Relaxed point defects in Y8Si11 (Imm2)

Each is one defect in a periodic cell, named by the atoms that it adds and removes. Nearby atoms may have rearranged, and its site needn't be the most stable one. Unless it was free, the lattice is the bulk crystal's, which may come from another functional.

One Y vacancy (Si44Y31), relaxed in r2SCAN:
75
Lattice="8.4667 7.6708 0 8.4667 -7.6708 0 10.5833 -26.848 -12.0051" pbc="T T T"
Y 14.805 -26.848 -11.984
Y 19.05 -26.847 -12
Y 23.287 -26.849 -11.995
Y 19.063 -19.181 -11.987
Y 19.041 -30.682 -11.886
Y 14.827 -23.012 -11.903
Y 19.04 -23.019 -11.902
Y 23.295 -23.016 -11.903
Si 16.94 -28.423 -10.595
Si 12.694 -25.287 -10.558
Si 16.93 -25.286 -10.603
Si 21.172 -25.315 -10.583
Si 12.694 -20.717 -10.572
Si 16.932 -20.738 -10.601
Si 21.17 -20.718 -10.563
Si 16.945 -17.599 -10.594
Si 12.703 -23.005 -9.793
Si 16.931 -23.011 -9.819
Si 21.166 -23.017 -9.825
Si 16.927 -15.34 -9.787
Y 14.811 -24.863 -8.552
Y 14.811 -21.158 -8.558
Y 19.047 -21.146 -8.554
Y 10.582 -17.206 -8.561
Y 14.824 -17.196 -8.558
Y 14.825 -13.487 -8.553
Y 10.581 -21.147 -8.525
Y 19.047 -17.203 -8.517
Si 12.713 -19.178 -7.68
Si 16.921 -19.175 -7.675
Si 21.179 -19.178 -7.676
Si 16.921 -11.506 -7.677
Si 8.465 -15.34 -7.469
Si 12.703 -15.34 -7.472
Si 17.017 -15.341 -7.414
Si 21.086 -15.339 -7.417
Si 12.704 -17.302 -6.079
Si 16.956 -17.306 -6.108
Si 8.464 -13.376 -6.076
Si 12.706 -13.378 -6.072
Si 16.96 -13.376 -6.11
Si 21.14 -13.377 -6.11
Si 12.676 -9.633 -6.107
Si 16.929 -9.633 -6.075
Y 10.583 -11.524 -5.459
Y 19.049 -11.486 -5.461
Y 10.583 -15.341 -5.392
Y 14.8 -15.34 -5.404
Y 6.348 -11.506 -5.449
Y 14.816 -11.505 -5.448
Y 14.832 -7.67 -5.405
Y 8.486 -9.59 -3.098
Y 12.678 -9.588 -3.095
Y 4.232 -5.755 -3.081
Y 8.49 -5.756 -3.098
Y 12.68 -5.757 -3.097
Y 16.935 -5.753 -3.084
Y 8.47 -1.92 -3.083
Y 12.698 -1.917 -3.081
Si 10.582 -11.507 -2.5
Si 6.351 -3.836 -2.48
Si 10.584 -3.836 -2.508
Si 14.815 -3.837 -2.478
Si 6.366 -7.672 -2.434
Si 14.8 -7.672 -2.435
Si 10.582 -0.001 -2.387
Si 10.581 -7.671 -2.293
Si 6.365 -5.735 -0.982
Si 10.581 -1.952 -0.962
Si 6.34 -1.937 -0.982
Si 14.829 -1.934 -0.982
Si 6.34 1.931 -0.983
Si 10.583 1.944 -0.964
Si 10.582 -5.701 -0.946
Si 2.116 -1.963 -0.944

One Si vacancy (Si43Y32), relaxed in r2SCAN:
75
Lattice="8.4667 7.6708 0 8.4667 -7.6708 0 10.5833 -26.848 -12.0051" pbc="T T T"
Y 14.79 -26.833 -11.963
Y 19.06 -26.836 -11.974
Y 23.275 -26.837 -11.974
Y 19.079 -19.165 -11.962
Y 19.009 -30.632 -11.897
Y 14.856 -22.961 -11.9
Y 19.009 -23.039 -11.896
Y 23.326 -23.042 -11.895
Si 16.898 -28.425 -10.61
Si 16.896 -25.247 -10.608
Si 21.168 -25.182 -10.594
Si 12.699 -20.816 -10.597
Si 16.969 -20.752 -10.608
Si 16.969 -17.575 -10.608
Si 12.699 -23.138 -9.875
Si 21.166 -22.854 -9.88
Si 16.932 -22.998 -9.79
Si 21.164 -19.164 -9.833
Si 16.933 -15.328 -9.789
Y 14.774 -24.907 -8.568
Y 10.582 -21.144 -8.563
Y 14.812 -21.144 -8.564
Y 19.091 -21.089 -8.572
Y 10.584 -17.181 -8.566
Y 14.814 -17.181 -8.564
Y 19.088 -17.236 -8.567
Y 14.775 -13.417 -8.569
Si 12.699 -19.165 -7.685
Si 16.94 -19.16 -7.679
Si 16.926 -11.493 -7.679
Si 8.467 -15.327 -7.455
Si 12.7 -15.345 -7.494
Si 16.933 -15.329 -7.455
Si 21.166 -15.31 -7.49
Si 12.702 -11.491 -7.51
Si 12.701 -17.289 -6.077
Si 16.948 -17.287 -6.069
Si 8.477 -13.369 -6.08
Si 16.924 -13.368 -6.073
Si 21.165 -13.364 -6.069
Si 16.92 -9.614 -6.077
Si 12.701 -13.413 -6.044
Si 12.698 -9.572 -6.031
Y 6.358 -11.492 -5.463
Y 19.04 -11.483 -5.459
Y 10.583 -15.338 -5.396
Y 14.819 -15.338 -5.396
Y 10.58 -11.5 -5.426
Y 14.819 -11.491 -5.429
Y 10.582 -7.645 -5.403
Y 14.814 -7.644 -5.395
Y 8.483 -9.569 -3.061
Y 12.682 -9.575 -3.058
Y 4.224 -5.729 -3.079
Y 8.483 -5.748 -3.062
Y 12.683 -5.742 -3.061
Y 16.943 -5.734 -3.08
Y 8.477 -1.913 -3.08
Y 12.688 -1.918 -3.081
Si 6.352 -3.824 -2.457
Si 14.817 -3.823 -2.475
Si 10.581 -11.46 -2.428
Si 6.34 -7.659 -2.428
Si 10.583 -7.657 -2.362
Si 14.824 -7.657 -2.426
Si 10.582 -3.856 -2.446
Si 10.583 0.012 -2.404
Si 6.356 -5.729 -0.982
Si 6.344 -1.918 -0.982
Si 10.58 -1.938 -0.973
Si 14.819 -1.921 -0.984
Si 6.344 1.947 -0.983
Si 10.583 1.958 -0.971
Si 10.584 -5.711 -0.847
Si 2.115 -1.929 -0.84
